Relaxed point defects in LuSc2NaIn2Se6 (Cmcm)

Each is one defect in a periodic cell, named by the atoms that it adds and removes. Nearby atoms may have rearranged, and its site needn't be the most stable one. Unless it was free, the lattice is the bulk crystal's, which may come from another functional.

Se in place of one Lu atom (In12Lu5Na6Sc12Se37, charge -3), relaxed in r2SCAN+rVV10:
72
Lattice="-11.7864 0 0 -5.8932 10.2461 0 0 0 -14.9215" pbc="T T T"
Sc -7.758 7.068 -14.834
Se -7.333 9.737 -14.4
Se -13.74 5.684 -13.471
Se -9.751 5.7 -13.513
Se -11.689 9.254 -13.506
Se -7.847 2.234 -13.368
Se -3.873 2.212 -13.419
Se -5.78 5.727 -13.403
Se -15.612 9.025 -13.386
Se -11.737 2.602 -13.259
Se -7.825 8.448 -12.391
In -9.945 1.112 -11.459
In -13.614 7.971 -11.489
In -1.818 1.055 -11.284
In -7.806 4.681 -11.285
Na -5.886 1.157 -11.188
In -3.868 4.501 -11.244
In -10.335 7.747 -11.245
Na -11.794 4.613 -11.139
Na -5.422 7.859 -11.088
Se -7.881 2.262 -9.037
Se -3.889 2.255 -9.026
Se -11.774 2.375 -9.007
Se -13.755 5.679 -9.007
Se -9.783 5.665 -8.976
Se -5.857 5.778 -9.042
Se -15.645 9.109 -8.998
Se -7.931 9.1 -8.953
Se -11.779 9.244 -8.958
Lu -11.792 0.014 -7.473
Sc -13.743 3.421 -7.482
Sc -9.788 3.421 -7.472
Lu -5.886 3.432 -7.492
Sc -15.677 6.879 -7.477
Sc -7.852 6.866 -7.475
Sc -7.867 0.045 -7.444
Sc -3.911 0.04 -7.423
Lu -11.783 6.868 -7.442
Se -7.862 4.621 -5.96
Se -3.883 4.62 -5.958
Se -5.872 7.896 -5.956
Se -5.896 1.114 -5.907
Se -9.794 1.21 -5.933
Se -1.984 1.216 -5.904
Se -11.778 4.498 -5.916
Se -13.774 8.036 -5.903
Se -9.775 8.025 -5.89
Na -5.872 5.507 -3.816
In -13.732 5.712 -3.759
Na -11.792 9.148 -3.8
Na -11.733 2.242 -3.743
In -3.962 2.327 -3.681
In -9.785 5.682 -3.731
In -7.656 9.092 -3.587
In -7.939 2.345 -3.507
In -15.872 9.163 -3.503
Se -1.998 1.277 -1.757
Se -5.814 7.563 -1.788
Se -5.944 1.112 -1.639
Se -11.753 4.488 -1.614
Se -9.771 8.033 -1.639
Se -13.747 8.061 -1.623
Se -9.803 1.198 -1.53
Se -7.864 4.633 -1.488
Se -3.808 4.558 -1.528
Sc -3.9 0.105 -0.222
Sc -15.686 6.877 -0.068
Lu -11.744 6.854 -0.09
Sc -7.964 0.022 -0.036
Sc -13.671 3.362 -0.013
Sc -9.815 3.389 -0.009
Lu -5.863 3.439 -0.041

Se in place of one Lu atom (In12Lu5Na6Sc12Se37, charge -5), relaxed in r2SCAN+rVV10:
72
Lattice="-11.7864 0 0 -5.8932 10.2461 0 0 0 -14.9215" pbc="T T T"
Sc -9.819 3.319 -14.869
Lu -5.858 3.378 -14.851
Sc -13.875 10.21 -14.891
Sc -15.649 6.864 -14.78
Sc -7.769 6.862 -14.827
Se -9.747 5.638 -13.481
Se -11.719 9.213 -13.499
Se -3.821 2.179 -13.387
Se -13.657 5.612 -13.44
Se -7.851 2.185 -13.284
Se -15.642 9.015 -13.252
Se -5.844 5.69 -13.228
Se -11.694 2.679 -13.118
Se -8.113 8.77 -13.005
In -1.746 1.032 -11.484
In -13.55 7.894 -11.464
In -9.958 1.102 -11.395
In -10.138 7.742 -11.372
Na -5.833 1.026 -11.179
In -7.851 4.528 -11.163
In -3.785 4.498 -11.211
Na -5.872 7.986 -11.189
Na -11.756 4.713 -11.072
Se -7.859 2.195 -9.005
Se -3.868 2.189 -9.047
Se -11.736 2.337 -9.005
Se -13.702 5.633 -8.976
Se -5.846 5.709 -9.05
Se -15.634 9.037 -9.027
Se -7.897 9 -9.043
Se -9.776 5.61 -8.926
Se -11.761 9.174 -8.935
Sc -1.923 3.337 -7.482
Lu -5.847 3.359 -7.485
Sc -15.655 6.825 -7.485
Sc -7.835 6.809 -7.473
Lu -5.892 10.199 -7.5
Sc -9.793 3.358 -7.447
Lu -11.751 6.839 -7.387
Sc -13.748 10.196 -7.433
Sc -9.753 10.215 -7.447
Se -1.965 1.14 -5.994
Se -7.845 4.558 -5.974
Se -3.823 4.568 -6.006
Se -5.851 7.849 -5.981
Se -5.843 1.037 -5.914
Se -9.793 1.122 -5.942
Se -11.76 4.453 -5.878
Se -13.762 7.977 -5.875
Se -9.719 7.984 -5.869
Na -11.87 2.256 -3.765
In -9.803 5.637 -3.76
Na -6.206 5.864 -3.834
Na -11.619 9.242 -3.718
In -4.971 3.009 -3.609
In -13.844 5.608 -3.586
In -7.953 2.375 -3.507
In -16.017 9.145 -3.51
In -7.36 9.604 -2.953
Se -2.816 1.806 -2.558
Se -11.71 4.446 -1.602
Se -13.754 8.003 -1.551
Se -9.62 8.031 -1.634
Se -9.739 1.177 -1.502
Se -5.77 7.519 -1.538
Se -5.964 1.018 -1.446
Se -7.869 4.54 -1.417
Se -3.829 4.624 -1.303
Se -1.07 0.457 -0.374
Sc -1.837 3.021 -0.222
Sc -3.631 0.062 -0.144
Lu -11.727 6.845 -0.065

Se in place of one Lu atom (In12Lu5Na6Sc12Se37, charge -4, atomic moments summing to 0.6 μB), relaxed in r2SCAN+rVV10:
72
Lattice="-11.7864 0 0 -5.8932 10.2461 0 0 0 -14.9215" pbc="T T T"
Sc -9.82 3.342 -14.857
Lu -5.864 3.386 -14.853
Sc -13.864 10.204 -14.87
Sc -15.677 6.863 -14.813
Sc -7.776 6.852 -14.846
Se -13.698 5.598 -13.456
Se -11.711 9.2 -13.471
Se -3.841 2.187 -13.387
Se -9.756 5.669 -13.437
Se -7.862 2.191 -13.288
Se -15.632 9.006 -13.251
Se -5.853 5.7 -13.248
Se -11.706 2.665 -13.117
Se -7.979 8.87 -13.14
In -13.558 7.906 -11.468
In -9.959 1.105 -11.388
In -1.763 1.081 -11.437
In -9.953 7.863 -11.36
Na -5.858 1.044 -11.167
In -7.847 4.532 -11.155
In -3.807 4.51 -11.197
Na -5.852 7.988 -11.191
Na -11.752 4.735 -11.083
Se -7.875 2.199 -9
Se -3.878 2.199 -9.032
Se -11.748 2.338 -8.986
Se -13.728 5.629 -8.955
Se -5.853 5.715 -9.037
Se -15.64 9.036 -9.009
Se -7.878 9.013 -9.028
Se -9.784 5.621 -8.936
Se -11.77 9.165 -8.94
Sc -1.934 3.345 -7.465
Lu -5.869 3.367 -7.486
Sc -15.671 6.83 -7.465
Sc -7.838 6.808 -7.462
Sc -9.757 10.212 -7.458
Lu -5.882 10.211 -7.472
Sc -9.795 3.37 -7.436
Lu -11.757 6.835 -7.391
Sc -13.756 10.197 -7.435
Se -1.978 1.141 -5.966
Se -3.861 4.566 -5.963
Se -5.859 7.85 -5.953
Se -5.842 1.025 -5.919
Se -9.779 1.141 -5.908
Se -11.767 4.454 -5.867
Se -7.85 4.562 -5.946
Se -13.769 7.981 -5.861
Se -9.725 7.987 -5.866
Na -11.843 2.226 -3.752
In -9.811 5.653 -3.769
Na -6.09 5.773 -3.792
In -4.882 2.811 -3.68
Na -11.656 9.188 -3.724
In -13.809 5.617 -3.619
In -15.927 9.128 -3.48
In -7.916 2.334 -3.443
In -7.507 9.362 -3.245
Se -2.726 1.703 -2.458
Se -11.719 4.445 -1.588
Se -5.805 7.584 -1.559
Se -9.664 8.022 -1.608
Se -9.724 1.194 -1.513
Se -13.765 8.004 -1.548
Se -5.962 1.006 -1.439
Se -7.872 4.545 -1.434
Se -3.875 4.635 -1.374
Se -1.112 0.573 -0.529
Sc -1.878 3.132 -0.166
Sc -3.646 0.067 -0.142
Lu -11.741 6.833 -0.045

Se in place of one Sc atom (In12Lu6Na6Sc11Se37, charge +1), loosely relaxed in r2SCAN+rVV10:
72
Lattice="-11.7864 0 0 -5.8932 10.2461 0 0 0 -14.9215" pbc="T T T"
Sc -9.788 3.412 -14.906
Lu -5.872 3.424 -14.91
Sc -7.844 6.815 -14.916
Lu -17.632 10.231 -14.902
Se -3.882 2.213 -13.396
Se -11.773 2.347 -13.368
Se -13.757 5.633 -13.385
Se -5.848 5.768 -13.37
Se -15.644 9.038 -13.384
Se -11.777 9.211 -13.4
Se -7.842 2.224 -13.306
Se -9.769 5.648 -13.345
Se -7.854 9.048 -13.348
In -9.874 1.1 -11.185
In -1.912 1.143 -11.184
Na -11.812 4.54 -11.195
In -7.805 4.462 -11.214
In -3.943 4.517 -11.183
In -13.716 7.945 -11.2
Na -5.878 1.161 -11.139
Na -5.933 7.943 -11.129
In -9.943 7.987 -11.132
Se -9.816 5.66 -9.074
Se -7.916 2.238 -8.982
Se -3.922 2.24 -8.981
Se -11.813 2.346 -8.979
Se -13.821 5.646 -8.995
Se -5.925 5.716 -9.025
Se -15.73 9.05 -9.015
Se -7.93 9.059 -9.026
Se -11.816 9.2 -9
Sc -3.946 0.001 -7.451
Sc -9.835 3.421 -7.458
Sc -2.002 3.415 -7.451
Lu -11.816 6.834 -7.477
Sc -7.894 6.812 -7.476
Sc -3.944 6.828 -7.458
Sc -13.809 10.233 -7.459
Lu -5.916 3.406 -7.435
Lu -5.923 10.237 -7.448
Se -5.936 1.044 -5.908
Se -9.822 1.184 -5.914
Se -2.036 1.18 -5.878
Se -11.821 4.509 -5.903
Se -7.917 4.592 -5.92
Se -5.927 7.877 -5.935
Se -13.814 7.997 -5.928
Se -9.81 7.991 -5.935
Se -3.908 4.582 -5.84
In -4.05 2.232 -3.77
Na -11.814 2.287 -3.78
Na -11.781 9.057 -3.778
In -7.859 2.298 -3.733
In -9.856 5.699 -3.746
Na -5.92 5.686 -3.722
In -13.696 5.774 -3.702
In -15.787 9.124 -3.721
In -7.814 9.086 -3.727
Se -5.866 1.031 -1.575
Se -1.934 1.172 -1.573
Se -11.753 4.455 -1.559
Se -3.879 4.581 -1.563
Se -13.719 8.018 -1.582
Se -9.733 1.178 -1.495
Se -7.863 4.586 -1.529
Se -5.869 7.88 -1.542
Se -9.754 7.996 -1.536
Se -7.706 0.009 -0.002
Sc -1.961 3.399 -0.004
Sc -15.675 6.819 -0.005
Lu -11.748 6.79 -0.007
Sc -9.696 10.234 -0.009

Se in place of one Sc atom (In12Lu6Na6Sc11Se37, charge -1), loosely relaxed in r2SCAN+rVV10:
72
Lattice="-11.7864 0 0 -5.8932 10.2461 0 0 0 -14.9215" pbc="T T T"
Sc -13.734 3.423 -14.872
Sc -7.869 6.8 -14.918
Sc -15.735 6.868 -14.761
Lu -17.588 10.18 -14.75
Se -11.805 9.297 -13.545
Se -7.865 2.209 -13.411
Se -3.898 2.212 -13.425
Se -5.971 5.607 -13.402
Se -9.811 5.667 -13.375
Se -7.992 9.042 -13.404
Se -11.759 2.375 -13.313
Se -13.73 5.668 -13.336
Se -16.073 8.772 -12.917
In -7.864 4.434 -11.251
In -13.72 8.026 -11.305
In -9.844 1.041 -11.24
Na -5.917 1.137 -11.197
In -1.923 1.109 -11.212
In -3.972 4.542 -11.221
Na -11.797 4.567 -11.166
In -10.021 8.003 -11.223
Na -6.179 7.819 -11.084
Se -7.898 2.238 -8.981
Se -3.924 2.247 -9.029
Se -11.795 2.355 -9.032
Se -13.787 5.676 -9.044
Se -9.814 5.668 -9.048
Se -5.923 5.733 -9.042
Se -15.661 9.087 -9
Se -7.932 9.056 -9.036
Se -11.792 9.219 -8.974
Sc -9.822 3.417 -7.473
Lu -5.906 3.411 -7.451
Sc -1.998 3.424 -7.508
Sc -7.884 6.816 -7.482
Sc -15.708 6.858 -7.506
Lu -11.807 6.851 -7.474
Lu -5.893 10.236 -7.501
Sc -7.866 0.016 -7.412
Sc -3.933 0.023 -7.449
Se -1.986 1.164 -5.978
Se -3.917 4.648 -5.975
Se -5.911 7.885 -5.951
Se -5.87 1.103 -5.888
Se -9.829 1.19 -5.923
Se -11.817 4.499 -5.946
Se -7.901 4.594 -5.918
Se -13.787 8.007 -5.907
Se -9.788 8.004 -5.919
Na -11.786 2.312 -3.802
In -9.878 5.687 -3.773
In -7.767 9.149 -3.751
In -7.789 2.226 -3.671
In -13.739 5.624 -3.71
Na -5.872 5.687 -3.736
In -15.776 9.121 -3.668
Na -11.766 9.137 -3.74
In -3.428 2.577 -3.538
Se -5.385 1.294 -2.029
Se -7.882 4.578 -1.586
Se -9.758 7.988 -1.602
Se -9.822 1.177 -1.48
Se -1.776 1.171 -1.476
Se -11.78 4.486 -1.54
Se -5.857 7.896 -1.471
Se -13.807 8.058 -1.504
Se -3.87 4.706 -1.434
Sc -3.827 0.054 -0.16
Lu -5.872 3.319 -0.124
Se -7.845 0.052 -0.046
Sc -9.799 3.423 -0.004
Lu -11.776 6.86 -0.036

Se in place of one Sc atom (In12Lu6Na6Sc11Se37, charge -3), loosely relaxed in r2SCAN+rVV10:
72
Lattice="-11.7864 0 0 -5.8932 10.2461 0 0 0 -14.9215" pbc="T T T"
Sc -3.881 0.047 -14.889
Sc -13.735 3.449 -14.9
Sc -15.726 6.9 -14.831
Se -9.881 5.708 -13.48
Se -7.815 9.103 -13.48
Se -7.939 2.275 -13.419
Se -11.734 2.37 -13.377
Se -5.967 5.709 -13.398
Se -3.879 2.289 -13.336
Se -13.774 5.674 -13.337
Se -11.504 9.211 -13.156
Se -16.151 8.906 -12.821
In -7.934 4.494 -11.481
In -9.706 7.93 -11.399
In -9.806 1.148 -11.287
In -13.695 8.064 -11.286
In -1.832 1.079 -11.246
Na -5.906 1.179 -11.208
Na -11.733 4.606 -11.178
In -3.993 4.611 -11.182
Na -6.265 7.766 -11.058
Se -7.833 2.251 -8.988
Se -3.876 2.259 -9.029
Se -11.75 2.384 -9.015
Se -13.748 5.681 -9.025
Se -9.778 5.664 -8.96
Se -5.876 5.766 -8.975
Se -15.635 9.102 -8.979
Se -11.72 9.198 -9.001
Se -7.852 9.095 -8.944
Lu -11.732 0.03 -7.46
Sc -7.811 0.006 -7.453
Sc -3.88 0.03 -7.451
Sc -13.74 3.427 -7.496
Sc -9.753 3.439 -7.464
Sc -15.675 6.873 -7.475
Lu -11.757 6.86 -7.466
Lu -5.872 3.423 -7.443
Sc -7.854 6.826 -7.443
Se -3.874 4.63 -5.961
Se -5.828 1.091 -5.911
Se -9.738 1.215 -5.939
Se -1.947 1.206 -5.944
Se -11.771 4.494 -5.934
Se -7.855 4.61 -5.888
Se -5.869 7.915 -5.906
Se -13.75 8.005 -5.91
Se -9.759 8.029 -5.897
Na -11.924 2.368 -3.783
In -13.752 5.458 -3.792
Na -11.68 9.212 -3.795
Na -5.856 5.685 -3.74
In -7.784 9.201 -3.687
In -15.777 9.254 -3.71
In -7.806 2.24 -3.562
In -9.912 5.717 -3.646
In -3.888 2.306 -3.44
Se -13.632 7.795 -2.116
Se -10.021 1.464 -1.832
Se -5.75 1.09 -1.619
Se -7.851 4.627 -1.591
Se -5.877 7.895 -1.56
Se -11.833 4.622 -1.485
Se -3.913 4.623 -1.475
Se -9.789 8.062 -1.549
Se -1.9 1.189 -1.446
Sc -9.79 3.427 -0.068
Se -14.37 9.042 -0.1
Lu -5.92 3.333 -0.005
Sc -7.894 6.858 -0.026
Lu -11.944 7.083 -0.001
Lu -17.399 10.23 -0.005

Se in place of one Sc atom (In12Lu6Na6Sc11Se37, charge -5), relaxed in r2SCAN+rVV10:
72
Lattice="-11.7864 0 0 -5.8932 10.2461 0 0 0 -14.9215" pbc="T T T"
Sc -3.932 0.051 -14.884
Lu -5.945 3.34 -14.871
Sc -9.755 3.368 -14.898
Sc -7.942 6.821 -14.875
Sc -13.75 3.433 -14.8
Lu -17.418 10.191 -14.849
Sc -4.051 6.924 -14.581
Se -9.956 5.717 -13.472
Se -7.914 2.191 -13.367
Se -7.893 9.113 -13.447
Se -11.743 2.323 -13.293
Se -3.904 2.273 -13.271
Se -13.759 5.703 -13.291
Se -6.086 5.652 -13.257
Se -11.621 9.184 -13.262
Se -16.331 8.823 -12.675
In -9.859 7.967 -11.457
In -8.076 4.432 -11.45
In -13.772 8.133 -11.414
In -9.823 1.082 -11.26
Na -5.936 1.148 -11.243
In -1.851 1.053 -11.198
Na -11.76 4.638 -11.154
In -3.993 4.631 -11.16
Na -6.498 7.731 -11.043
Se -13.762 5.708 -9.061
Se -7.847 2.292 -9.008
Se -3.885 2.293 -9.036
Se -11.767 2.39 -9.002
Se -9.776 5.698 -8.952
Se -5.916 5.799 -9.01
Se -15.715 9.163 -8.993
Se -11.723 9.256 -9.043
Se -7.877 9.129 -8.913
Sc -7.86 0.032 -7.484
Sc -3.915 0.068 -7.457
Sc -13.757 3.476 -7.505
Sc -9.762 3.456 -7.45
Lu -5.891 3.476 -7.466
Sc -15.703 6.93 -7.51
Lu -11.779 6.921 -7.498
Lu -11.758 0.048 -7.393
Sc -7.856 6.858 -7.414
Se -13.801 8.061 -6.09
Se -5.87 1.144 -5.953
Se -11.769 4.552 -5.992
Se -3.896 4.693 -5.989
Se -9.755 1.234 -5.912
Se -1.991 1.26 -5.925
Se -7.852 4.625 -5.901
Se -5.873 7.938 -5.878
Se -9.775 8.068 -5.907
Na -11.759 2.225 -3.863
Na -11.365 9.501 -3.832
Na -5.911 5.71 -3.736
In -13.672 4.802 -3.594
In -10.188 5.911 -3.636
In -7.678 9.18 -3.604
In -7.863 2.261 -3.516
In -3.825 2.377 -3.494
In -15.201 8.916 -3.159
Se -12.723 7.246 -3.013
Se -10.026 1.411 -1.736
Se -5.771 1.127 -1.571
Se -7.855 4.591 -1.507
Se -5.928 7.862 -1.484
Se -9.697 8.097 -1.506
Se -1.91 1.201 -1.396
Se -11.787 4.484 -1.321
Se -3.916 4.735 -1.326
Se -14.326 8.765 -0.498
Lu -12.074 7.113 -0.27

Se in place of one In atom (In11Lu6Na6Sc12Se37, charge +1), loosely relaxed in r2SCAN+rVV10:
72
Lattice="-11.7864 0 0 -5.8932 10.2461 0 0 0 -14.9215" pbc="T T T"
Sc -9.832 3.367 -14.869
Lu -11.835 6.856 -14.877
Sc -13.788 10.23 -14.888
Sc -9.878 10.234 -14.905
Lu -5.936 10.219 -14.895
Se -5.971 5.715 -13.725
Se -7.899 2.241 -13.376
Se -3.983 2.233 -13.409
Se -13.851 5.636 -13.385
Se -15.713 9.019 -13.428
Se -11.835 2.322 -13.339
Se -9.806 5.707 -13.285
Se -7.979 8.98 -13.313
Se -11.819 9.168 -13.337
In -9.743 1.225 -11.195
Na -5.926 1.164 -11.188
In -2.02 1.155 -11.185
In -3.737 4.399 -11.187
Na -11.76 4.562 -11.187
Se -6.225 5.774 -11.199
In -8.607 6.996 -11.186
In -13.702 7.982 -11.188
Na -5.668 8.586 -11.186
Se -9.804 5.707 -9.073
Se -7.989 8.98 -9.088
Se -3.98 2.239 -8.984
Se -11.835 2.318 -9.048
Se -7.902 2.257 -9.008
Se -13.857 5.644 -8.985
Se -15.7 9.027 -8.955
Se -11.816 9.161 -9.046
Se -5.96 5.732 -8.655
Sc -9.837 3.375 -7.516
Sc -2.023 3.392 -7.458
Lu -11.844 6.849 -7.495
Sc -13.783 10.236 -7.5
Sc -9.891 10.233 -7.478
Lu -5.935 10.214 -7.494
Sc -15.699 6.852 -7.353
Lu -5.963 3.33 -7.345
Sc -7.969 6.821 -7.307
Se -2.044 1.128 -5.967
Se -9.858 1.173 -5.952
Se -11.814 4.458 -5.983
Se -5.94 1.001 -5.865
Se -7.99 4.552 -5.856
Se -3.926 4.559 -5.858
Se -5.951 7.925 -5.861
Se -13.793 8.006 -5.866
Se -9.87 8.012 -5.884
In -7.926 2.227 -3.731
In -3.979 2.228 -3.736
Na -11.836 2.258 -3.732
In -13.704 5.656 -3.732
In -10.005 5.665 -3.729
Na -5.941 5.66 -3.733
Na -11.84 9.051 -3.735
In -15.801 9.155 -3.733
In -7.883 9.153 -3.728
Se -5.934 0.985 -1.606
Se -7.997 4.549 -1.608
Se -3.928 4.562 -1.606
Se -5.952 7.909 -1.596
Se -13.791 7.998 -1.589
Se -9.871 8.017 -1.58
Se -2.03 1.145 -1.511
Se -9.855 1.178 -1.512
Se -11.8 4.474 -1.461
Sc -7.969 6.833 -0.151
Lu -5.969 3.319 -0.127
Sc -15.692 6.841 -0.102
Sc -2.026 3.389 -0.005

Na in place of one Se atom (In12Lu6Na7Sc12Se35, charge +1), loosely relaxed in r2SCAN+rVV10:
72
Lattice="-11.7864 0 0 -5.8932 10.2461 0 0 0 -14.9215" pbc="T T T"
Lu -11.778 6.766 -14.915
Sc -7.875 6.776 -14.887
Sc -3.899 6.779 -14.906
Se -7.893 2.199 -13.425
Se -3.868 2.211 -13.423
Se -13.707 5.473 -13.351
Se -9.809 5.498 -13.385
Se -5.878 5.707 -13.379
Se -15.679 9.005 -13.387
Se -7.864 9.005 -13.395
Se -11.777 9.148 -13.393
Na -11.84 2.888 -12.664
In -9.744 1 -11.313
In -2.023 1.006 -11.155
Na -5.912 1.156 -11.219
In -3.95 4.526 -11.17
Na -5.885 7.93 -11.194
In -13.742 8.086 -11.187
In -9.831 8.061 -11.177
In -7.803 4.522 -11.147
Na -11.806 5.33 -10.912
Se -11.792 2.404 -9.072
Se -7.901 2.231 -9.011
Se -3.906 2.231 -9.009
Se -13.823 5.695 -8.955
Se -9.773 5.696 -8.972
Se -5.897 5.775 -8.995
Se -15.697 9.076 -9.02
Se -7.894 9.081 -9.013
Se -11.786 9.184 -8.996
Lu -11.784 0.045 -7.502
Sc -7.883 0 -7.46
Sc -9.82 3.427 -7.489
Lu -5.907 3.419 -7.467
Sc -1.972 3.416 -7.487
Sc -3.921 0.015 -7.445
Lu -11.794 6.848 -7.424
Sc -7.86 6.832 -7.437
Sc -15.725 6.853 -7.432
Se -5.904 1.067 -5.911
Se -9.803 1.19 -5.937
Se -1.984 1.182 -5.93
Se -11.792 4.465 -5.931
Se -7.896 4.592 -5.912
Se -3.901 4.589 -5.913
Se -5.904 7.936 -5.916
Se -13.786 8.019 -5.885
Se -9.79 8.018 -5.887
Na -11.782 2.243 -3.756
In -7.829 2.245 -3.785
In -3.981 2.239 -3.81
In -13.678 5.685 -3.803
In -9.91 5.68 -3.77
Na -5.897 5.687 -3.829
In -7.834 9.116 -3.76
In -15.75 9.115 -3.739
Na -11.787 9.069 -3.708
Se -5.875 1.013 -1.574
Se -7.818 4.591 -1.626
Se -3.953 4.597 -1.622
Se -9.795 1.126 -1.548
Se -1.95 1.128 -1.535
Se -11.778 4.367 -1.483
Se -5.87 7.844 -1.535
Se -13.762 7.941 -1.538
Se -9.777 7.948 -1.53
Sc -9.64 3.421 -0.178
Sc -2.14 3.424 -0.206
Lu -5.877 10.135 -0.058
Lu -5.893 3.36 -0.02
Sc -13.745 10.189 -0.032
Sc -9.799 10.206 -0.018

Na in place of one Se atom (In12Lu6Na7Sc12Se35, charge +3), loosely relaxed in r2SCAN+rVV10:
72
Lattice="-11.7864 0 0 -5.8932 10.2461 0 0 0 -14.9215" pbc="T T T"
Sc -7.89 6.758 -14.899
Sc -3.9 6.766 -14.903
Sc -13.768 10.175 -14.918
Sc -9.814 10.187 -14.906
Se -7.965 2.213 -13.433
Se -3.891 2.214 -13.406
Se -13.72 5.425 -13.366
Se -9.838 5.422 -13.407
Se -5.893 5.695 -13.397
Se -15.702 8.997 -13.358
Se -7.876 8.983 -13.372
Se -11.796 9.123 -13.368
Na -11.642 2.997 -12.779
Na -5.9 1.156 -11.247
In -7.792 4.541 -11.192
In -3.973 4.541 -11.18
Na -5.892 7.915 -11.241
In -13.742 7.982 -11.207
In -9.825 7.98 -11.172
In -9.892 1.117 -10.909
In -1.848 1.166 -10.947
Na -11.811 5.334 -10.862
Se -7.911 2.231 -9.051
Se -3.871 2.226 -9.065
Se -15.693 9.124 -9.08
Se -7.881 9.139 -9.09
Se -11.777 2.456 -9.015
Se -9.759 5.69 -8.958
Se -5.89 5.801 -9.001
Se -11.787 9.182 -9.028
Se -13.828 5.691 -8.943
Lu -11.78 0.048 -7.471
Sc -7.862 0 -7.469
Sc -3.926 0.014 -7.469
Lu -5.89 3.437 -7.495
Sc -7.857 6.844 -7.458
Sc -1.993 3.441 -7.441
Sc -9.793 3.455 -7.435
Sc -15.719 6.858 -7.441
Lu -11.79 6.858 -7.425
Se -5.894 1.086 -5.951
Se -9.785 1.19 -5.948
Se -1.992 1.186 -5.944
Se -11.79 4.473 -5.919
Se -7.868 4.599 -5.91
Se -3.909 4.599 -5.912
Se -13.789 8.03 -5.893
Se -9.772 8.033 -5.91
Se -5.902 7.956 -5.933
Na -5.882 5.69 -3.902
In -7.829 2.204 -3.804
In -3.979 2.195 -3.796
In -13.666 5.695 -3.794
In -9.925 5.707 -3.803
In -15.742 9.13 -3.783
In -7.853 9.132 -3.779
Na -11.79 2.228 -3.738
Na -11.79 9.07 -3.694
Se -7.756 4.627 -1.716
Se -3.995 4.597 -1.669
Se -5.894 0.995 -1.552
Se -5.892 7.747 -1.606
Se -9.861 1.124 -1.462
Se -13.791 7.931 -1.526
Se -9.784 7.942 -1.519
Se -1.917 1.131 -1.425
Se -11.793 4.29 -1.412
Sc -9.508 3.476 -0.306
Sc -2.262 3.451 -0.228
Lu -5.89 9.93 -0.116
Lu -5.915 3.339 -0.015
Lu -11.787 6.761 -0.011

Na in place of one Se atom (In12Lu6Na7Sc12Se35, charge -1), relaxed in r2SCAN+rVV10:
72
Lattice="-11.7864 0 0 -5.8932 10.2461 0 0 0 -14.9215" pbc="T T T"
Se -7.826 2.146 -13.467
Se -3.918 2.207 -13.502
Se -15.697 8.981 -13.462
Se -7.838 8.967 -13.48
Se -11.806 9.098 -13.469
Se -9.806 5.468 -13.416
Se -5.878 5.68 -13.413
Se -13.686 5.47 -13.341
Na -12.1 3.075 -12.097
In -9.779 1.051 -11.611
In -2.431 0.959 -11.275
Na -5.933 1.174 -11.191
In -3.869 4.485 -11.158
Na -5.992 7.936 -11.186
In -13.857 8.419 -11.153
In -9.82 8.636 -11.222
In -7.841 4.564 -11.129
Na -11.617 6.095 -11.097
Se -7.876 2.199 -8.996
Se -3.897 2.231 -8.957
Se -11.739 2.329 -8.991
Se -13.764 5.672 -9.008
Se -5.879 5.743 -8.981
Se -9.741 5.63 -8.934
Se -15.711 9.033 -8.946
Se -7.846 9.005 -8.92
Se -11.781 9.164 -8.928
Lu -11.776 0.014 -7.452
Sc -13.711 3.393 -7.511
Sc -9.789 3.373 -7.474
Lu -5.901 3.385 -7.449
Sc -15.685 6.808 -7.438
Lu -11.763 6.803 -7.431
Sc -7.842 6.796 -7.399
Sc -13.757 10.229 -7.438
Sc -9.783 10.234 -7.447
Se -5.88 1.032 -5.883
Se -9.783 1.144 -5.879
Se -1.976 1.175 -5.896
Se -11.773 4.438 -5.911
Se -7.865 4.559 -5.876
Se -3.878 4.559 -5.915
Se -5.868 7.877 -5.877
Se -13.758 7.982 -5.882
Se -9.789 7.99 -5.866
In -7.818 2.233 -3.772
In -3.979 2.234 -3.814
In -13.682 5.659 -3.812
Na -5.897 5.654 -3.803
In -7.815 9.081 -3.766
Na -11.782 2.217 -3.743
In -9.9 5.649 -3.738
Na -11.783 9.042 -3.728
In -15.739 9.058 -3.741
Se -5.868 0.987 -1.639
Se -9.789 1.097 -1.598
Se -1.971 1.126 -1.561
Se -11.777 4.354 -1.552
Se -7.869 4.545 -1.618
Se -3.913 4.574 -1.635
Se -13.765 7.898 -1.572
Se -9.781 7.923 -1.559
Se -5.848 7.86 -1.546
Sc -2.08 3.385 -0.155
Sc -9.734 3.326 -0.093
Lu -5.893 3.352 -0.092
Sc -13.72 10.162 -0.093
Lu -11.775 6.723 -0.027
Sc -7.859 6.741 -0.014
Sc -3.896 6.737 -0.017
Sc -9.818 10.185 -0.021
Lu -5.891 10.212 -0.033
